Relaxed structures from a DFT study of the aqueous oxidation of the Si-Si bond of Si(SiH3)(SnH3)(OH)-SiH3 (a cluster model of SiGeSn) by peracetic acid; 3 further explicit waters, multistep oxidation

They can include metastable forms and fragments. Learned potentials proposed many of the starting structures.

The reactants' complex (2 C, 20 H, 7 O, 3 Si and 1 Sn atoms, singlet), relaxed in B3LYP-D4 in a continuum of water:
33
pbc="F F F"
O -1.419 -0.143 -0.654
Si -0.028 0.193 -1.53
Si 0.015 -1.08 -3.507
Sn 2.095 -0.373 -0.145
Si -0.023 2.481 -2.066
O -2.239 1.355 1.329
O -1.136 2.266 1.33
C -0.208 1.988 2.274
C 0.927 2.96 2.186
O -0.295 1.06 3.051
O 0.544 -3.983 -0.547
O -1.206 -1.608 3.01
O -1.583 -2.49 0.437
H 1.342 -3.428 -0.534
H -1.108 -0.73 -4.419
H -0.073 -2.534 -3.2
H 1.297 -0.827 -4.219
H 2.726 -1.923 -0.571
H 1.775 -0.415 1.539
H 3.359 0.76 -0.419
H -1.4 2.954 -2.372
H 0.541 3.319 -0.98
H 0.82 2.663 -3.28
H -1.497 -1.082 -0.272
H 0.63 3.894 1.695
H 1.315 3.151 3.196
H 1.723 2.483 1.589
H 0.345 -4.086 -1.492
H -2.031 -1.663 3.515
H -0.993 -0.651 2.98
H -0.811 -3.03 0.148
H -1.986 0.763 0.55
H -1.417 -2.244 1.38

The products' complex (2 C, 20 H, 7 O, 3 Si and 1 Sn atoms, singlet), relaxed in B3LYP-D4 in a continuum of water:
33
pbc="F F F"
O -1.915 0.557 -0.124
Si -1.257 -0.87 -0.645
Si -2.421 -1.495 -2.591
Sn -1.358 -2.668 1.224
Si 1.63 -0.923 -1.967
O 0.323 -0.597 -1.023
O 0.871 1.598 1.827
C 1.746 0.784 1.532
C 1.926 -0.535 2.222
O 2.604 1.006 0.556
O -0.715 2.712 -1.438
O -1.689 1.022 2.485
O 1.93 3.058 -0.893
H -1.887 0.751 0.859
H -3.859 -1.7 -2.276
H -2.306 -0.451 -3.647
H -1.87 -2.769 -3.125
H -1.379 -2 2.81
H -2.768 -3.643 1.077
H -0.003 -3.723 1.136
H 2.227 0.347 -2.435
H 2.625 -1.7 -1.194
H 1.194 -1.721 -3.142
H 2.022 3.902 -0.425
H 1.63 -1.335 1.526
H 1.304 -0.589 3.123
H 2.986 -0.69 2.472
H -1.173 2 -0.936
H -1.257 3.505 -1.308
H -1.759 0.156 2.919
H -0.719 1.198 2.428
H 2.358 1.852 0.042
H 0.957 2.96 -1.067

An intermediate (2 C, 20 H, 7 O, 3 Si and 1 Sn atoms, singlet), relaxed in B3LYP-D4 in a continuum of water:
33
pbc="F F F"
O 0.828 -1.211 0.901
Si -0.788 -0.723 0.718
Si -2.28 -2.003 -0.561
Sn -1.467 -2.769 2.918
Si -1.604 0.846 2.245
O -0.424 0.319 -0.685
O 0.583 1.314 -0.333
C 0.461 2.475 -1.003
C -0.728 2.689 -1.874
O 1.379 3.264 -0.829
O 3.661 1.647 -0.246
O 2.775 -0.712 -0.746
O 1.179 -0.657 -2.757
H 1.023 -1.823 1.626
H -1.772 -3.394 -0.684
H -2.515 -1.485 -1.94
H -3.584 -2.028 0.151
H -2.366 -2.29 4.363
H -0.086 -3.515 3.743
H -2.358 -4.258 2.575
H -3.015 0.494 2.557
H -0.823 0.82 3.511
H -1.584 2.245 1.728
H 4.399 1.914 -0.818
H -0.712 1.96 -2.699
H -1.651 2.514 -1.302
H -0.701 3.709 -2.272
H 3.139 0.234 -0.562
H 2.948 2.303 -0.411
H 2.067 -0.909 -0.044
H 2.245 -0.674 -1.625
H 0.429 -0.323 -2.217
H 1.342 0.027 -3.426

A reactant or product on its own (10 H, 2 O, 3 Si and 1 Sn atoms, singlet), relaxed in B3LYP-D4 in a continuum of water:
16
pbc="F F F"
O -1.6 -1.503 0.559
Si -0.534 -0.435 -0.135
Si -1.309 -0.124 -2.328
Sn 1.892 -1.346 0.031
O -0.615 1.02 0.635
Si -0.002 2.055 1.761
H -1.387 -1.887 1.424
H -1.269 -1.408 -3.076
H -2.705 0.394 -2.333
H -0.433 0.857 -3.022
H 2.246 -1.912 1.617
H 3.053 -0.139 -0.357
H 2.132 -2.66 -1.049
H -0.916 2.105 2.926
H 0.111 3.401 1.155
H 1.336 1.582 2.194
